Computed properties of WRu2Ir (Cmcm)

The starting structure is a guess, made by putting other elements into another crystal's structure, and relaxing or resizing it with learned potentials.

How was it computed?
Our DFT code relaxed the cell in r2SCAN, with our DFT code's soft PAW datasets, plane waves to 500 eV, Gaussian smearing of 0.1 eV. A copy was also relaxed with the hybrid HSE06 (our DFT code).

Computing times, on virtual CPUs of a shared Intel Xeon server
Method | k-points | One run
r2SCAN (our DFT code) | 8×8×9 | 2.5 min on 1 CPU
TM (VASP) | 8×8×9 | not given
r2SCAN+SOC (our DFT code) | 8×8×9 | 3.7 min on 2 CPUs
HSEsol (our DFT code) | 7×7×7 | 2 min on 6 CPUs
HSE06 (our DFT code) | 7×7×7 | 1.7 min on 6 CPUs
One run is the wall time to compute the 8-atom cell from scratch, at fixed geometry with those k-points, plus any analysis of its bands, orbitals and charges, which differs between methods.

The resistivity is only the part that phonons cause in a perfect, ordered crystal, by the Boltzmann equation with harmonic phonons and no thermal expansion. In tests, half of 74 compounds measured 1.1 to 2 times r2SCAN's value, or 1.2 to 2.1 times PBEsol's, in part from their defects. A quarter measured more, carbides often several times as much, and a few about a third less than was computed. Spin-orbit coupling is left out, and can matter with Ir or W: in tests with Ta, W, Re, Ir and Pt, leaving it out put the resistivity 4 to 36% low. The mean over directions is the inverse of the mean conductivity, and is near a polycrystal's value. HSE06 tends to make a metal's bands too wide and its moments too large, so a GGA is often nearer to measurement.

Where are the atoms?
The crystal is orthorhombic (Cmcm). Its primitive cell in fractional coordinates:
a, b, c = 5.471, 5.471, 4.357 Å; α, β, γ = 90°, 90°, 119.79°
Ru 0.3303 0.1672 0.75
Ru 0.6697 0.8328 0.25
Ru 0.1672 0.3303 0.25
Ru 0.8328 0.6697 0.75
W 0.8356 0.1644 0.75
W 0.1644 0.8356 0.25
Ir 0.3339 0.6661 0.75
Ir 0.6661 0.3339 0.25

What does the calculation predict?
Method | Formation energy (eV/atom) | Volume per atom (Å³) | Resistivity from phonons at 300 K (mean over directions), in μΩ cm
r2SCAN | −0.241 | 14.15 | 16.9
HSE06 | −0.310 | 13.94 | n/a

It has no band gap in r2SCAN. It has none in HSEsol or HSE06 either.

What is known of its stability?
At 0 K, r2SCAN finds no imaginary vibration in a supercell of 96 atoms.